Relaxed surfaces of TeSr2Sb2Mg2 (R-3m)

Miller indices refer to the conventional cell with roughly a = 4.7 Å, c = 34.9 Å. A slab's termination, or an adsorbate's site, needn't be the most stable one. Unless it was free, the lattice is the bulk crystal's, which may come from another functional.

A (01-15) slab (8 Mg, 8 Sb, 8 Sr and 4 Te atoms), relaxed in r2SCAN+rVV10:
28
Lattice="4.706 0 0 2.353 13.5132 0 0 0 28.1457" pbc="T T F"
Mg 4.706 4.158 8.096
Sb 2.353 2.704 8.363
Sr 4.706 0.269 8.674
Te 4.706 11.465 8.706
Sb 4.706 6.735 9.091
Sr 2.353 9.138 9.051
Mg 2.353 5.323 9.926
Mg 2.353 2.185 11.204
Sb 4.706 0.703 11.941
Sr 4.706 11.771 12.061
Te 2.353 9.425 12.315
Sr 4.706 7.062 12.502
Sb 2.353 4.649 12.717
Mg 4.706 3.194 13.416
Mg 4.706 0.076 14.73
Sb 4.706 12.134 15.428
Sr 2.353 9.721 15.644
Te 4.706 7.358 15.831
Sr 2.353 5.012 16.085
Sb 4.706 2.567 16.205
Mg 2.353 1.085 16.942
Mg 4.706 11.46 18.22
Sr 4.706 7.645 19.094
Sb 2.353 10.048 19.055
Te 2.353 5.318 19.439
Sr 4.706 3.001 19.471
Sb 2.353 0.566 19.783
Mg 2.353 12.625 20.05

A (01-18) slab (8 Mg, 8 Sb, 8 Sr and 4 Te atoms), relaxed in r2SCAN+rVV10:
28
Lattice="4.706 0 0 0 15.9556 0 0 0 25.7405" pbc="T T F"
Sb 0 5.744 7.679
Sr 2.353 8.053 8.127
Mg 2.353 4.425 8.189
Te 0 10.424 8.355
Sr 2.353 12.626 8.777
Mg 2.353 0.564 9.026
Sb 0 15.076 9.005
Sb 2.353 2.848 10.614
Sr 0 5.347 11.019
Mg 0 1.304 11.079
Te 2.353 7.664 11.445
Sr 0 9.962 11.668
Mg 0 13.957 11.674
Sb 2.353 12.377 12.081
Sb 0 0.102 13.66
Sr 2.353 2.517 14.072
Mg 2.353 14.478 14.066
Te 0 4.815 14.295
Sr 2.353 7.132 14.721
Mg 2.353 11.175 14.661
Sb 0 9.631 15.127
Mg 0 11.915 16.714
Sb 2.353 13.358 16.736
Sr 0 15.808 16.964
Te 2.353 2.055 17.385
Sr 0 4.426 17.614
Mg 0 8.054 17.552
Sb 2.353 6.735 18.061
